Relaxed structures: amorphous Ti85Zr15 oxide

A learned potential made each cell by melting and quenching, and DFT then relaxed it at 0 K.

A cell of the glass, with its volume free (O66Ti28Zr5), relaxed in r2SCAN+rVV10:
99
Lattice="10.3366 0 0 0 10.3366 0 0 0 10.3366" pbc="T T T"
O 7.076 2.243 0.136
O 3.91 3.173 0.319
Ti 0.293 7.057 0.432
O 10.193 8.951 0.361
O 2.682 10.063 0.444
Ti 2.417 1.649 0.638
O 8.471 7.001 0.678
Zr 8.127 9.106 0.722
Ti 3.246 8.261 0.92
Ti 3.942 4.743 1.411
O 10.145 5.475 1.452
Ti 0.426 3.702 1.606
O 0.766 1.67 1.66
Ti 8.127 5.245 1.67
O 4.245 6.663 1.747
O 8.439 0.594 1.917
O 8.986 3.314 1.919
O 1.562 7.464 1.896
Ti 7.191 2.106 1.976
O 6.608 4.038 1.961
O 2.298 4.529 1.986
O 3.129 1.729 2.307
O 6.836 8.741 2.257
O 4.076 9.028 2.476
O 5.779 1.188 2.649
Ti 10.288 0.459 2.747
O 6.755 6.332 2.741
Ti 5.369 7.577 2.984
O 9.477 8.983 3.002
O 4.39 4.033 3.147
O 1.497 9.922 3.253
O 0.721 3.614 3.534
Ti 0.959 8.124 3.479
Zr 4.108 0.473 3.576
Ti 2.648 3.484 3.779
O 8.472 4.959 3.751
Ti 7.739 9.264 3.907
O 7.433 2.765 3.995
Zr 6.231 4.637 3.951
O 10.039 1.474 4.227
O 10.228 6.824 4.19
Ti 9.382 3.385 4.432
O 4.731 6.354 4.411
O 5.752 8.887 4.457
O 2.327 7.608 4.703
O 3.03 2.034 4.841
O 7.809 0.358 4.983
O 2.596 4.709 5.084
Ti 8.857 6.24 5.152
O 8.24 8.092 5.209
O 5.277 0.945 5.42
O 3.3 9.841 5.493
Ti 6.859 1.951 5.64
O 6.935 5.83 5.61
Ti 3.342 6.237 5.604
O 0.083 9.448 5.664
O 5.804 3.579 5.788
O 9.954 4.715 5.794
O 8.785 2.512 6.029
Ti 9.796 0.902 6.092
Ti 5.134 9.212 6.208
Zr 1.765 8.655 6.507
Zr 3.299 1.179 6.753
O 0.989 1.577 6.86
O 1.739 6.626 6.942
O 4.067 7.813 6.914
O 9.15 6.718 7.044
O 6.771 8.964 7.035
Ti 6.168 4.98 7.056
Ti 8.839 8.618 7.116
O 4.196 5.327 7.241
Ti 0.427 5.485 7.386
O 8.764 0.135 7.515
O 6.931 1.872 7.61
O 4.928 0.114 7.689
O 7.85 4.721 7.795
O 1.506 4.184 7.929
O 2.456 9.92 7.918
O 0.286 8.679 8.02
Ti 6.751 0.119 8.22
O 3.077 2.269 8.423
O 6.22 6.498 8.454
Ti 0.763 2.563 8.605
O 5.63 3.741 8.598
Ti 4.482 6.897 8.643
O 9.37 2.835 8.789
Ti 3.872 3.892 8.875
O 8.262 8.176 8.897
Ti 8.211 6.296 9.002
Ti 7.547 3.193 9.054
O 10.153 6.033 9.185
Ti 1.268 9.523 9.371
O 0.928 0.966 9.571
O 3.803 5.535 9.829
O 1.912 7.686 9.872
O 4.489 8.171 9.9
O 6.82 10.079 9.937
O 7.814 4.81 10.198
O 1.346 3.287 10.332

A cell of the glass, with its volume free (O66Ti28Zr5), relaxed in r2SCAN+rVV10:
99
Lattice="10.48 0 0 0 10.48 0 0 0 10.48" pbc="T T T"
Ti 2.14 1.421 0.021
Zr 4.005 5.889 0.196
O 2.811 7.667 0.352
O 0.294 1.082 0.63
O 6.213 2.005 0.603
O 2.193 4.914 0.699
Ti 6.818 3.897 0.824
O 5.337 7.294 1.016
O 7.396 9.046 1.004
O 8.941 3.473 1.053
O 3.434 1.765 1.222
Ti 4.922 0.753 1.382
O 0.739 8.767 1.387
O 6.965 5.432 1.862
Ti 2.678 8.421 1.99
Ti 10.262 0.018 2.067
O 8.628 0.695 2.099
O 4.227 5.21 2.201
O 9.363 6.18 2.189
O 3.982 9.723 2.207
Ti 2.371 4.673 2.6
O 1.767 6.682 2.608
O 7.165 3.234 2.7
Ti 5.596 6.434 2.749
Ti 10.465 7.391 2.698
Ti 7.482 9.575 2.661
O 6.157 0.515 2.839
O 0.299 4.259 2.897
Ti 8.878 4.383 2.863
O 9.38 8.933 3.152
O 2.329 3.001 3.254
O 3.919 7.516 3.287
O 0.719 0.782 3.426
O 6.233 8.343 3.38
Ti 7.496 1.797 3.786
O 1.982 8.97 3.82
Ti 0.657 2.714 4.049
O 9.195 2.691 3.995
Ti 4.605 9.195 4.088
O 8.121 0.115 4.447
O 2.943 5.261 4.38
O 6.04 5.886 4.46
O 3.689 0.406 4.568
O 0.394 7.039 4.566
Ti 2.416 7.105 4.627
O 8.696 5.191 4.717
O 6.212 2.104 5.094
Ti 1.79 10.436 5.08
Ti 9.172 9.315 5.204
O 0.838 4.116 5.42
O 8.349 7.722 5.353
O 5.767 9.926 5.427
O 1.18 1.68 5.612
Ti 10.283 5.606 5.589
O 3.713 8.178 5.598
Ti 7.241 6.329 5.691
Ti 4.803 1.298 5.85
O 0.367 9.569 5.849
Ti 2.859 4.446 6.13
O 3.546 2.672 6.179
O 2.16 6.32 6.379
O 6.136 7.558 6.725
O 4.462 5.132 6.847
O 8.345 9.954 6.828
O 2.634 0.139 6.906
Ti 6.377 9.353 7.042
O 9.867 6.123 7.229
O 7.454 5.306 7.282
Ti 1.808 1.943 7.408
Zr 3.885 7.098 7.466
O 5.206 0.46 7.557
O 1.844 3.798 7.708
O 6.116 2.668 7.978
O 0.26 1.257 8.139
Zr 5.864 4.543 8.345
O 2.371 8.393 8.296
Ti 9.313 0.018 8.357
O 4.845 8.774 8.358
Ti 3.434 10.083 8.547
Ti 8.807 5.694 8.696
O 7.227 9.785 8.846
O 3.074 1.571 8.867
O 2.897 5.757 8.9
O 9.98 4.219 9.118
O 5.274 6.485 9.056
Zr 6.419 1.194 9.231
O 10.163 9.223 9.212
O 8.52 1.468 9.374
Ti 1.373 4.855 9.44
O 8.019 7.128 9.414
O 7.539 4.483 9.668
O 0.465 6.558 9.685
Ti 1.197 8.243 9.747
Zr 6.395 8.147 9.943
O 1.222 3.005 10.123
O 2.259 10.07 10.084
Ti 9.81 2.65 10.185
O 5.006 10.399 10.23
O 5.171 4.211 10.333
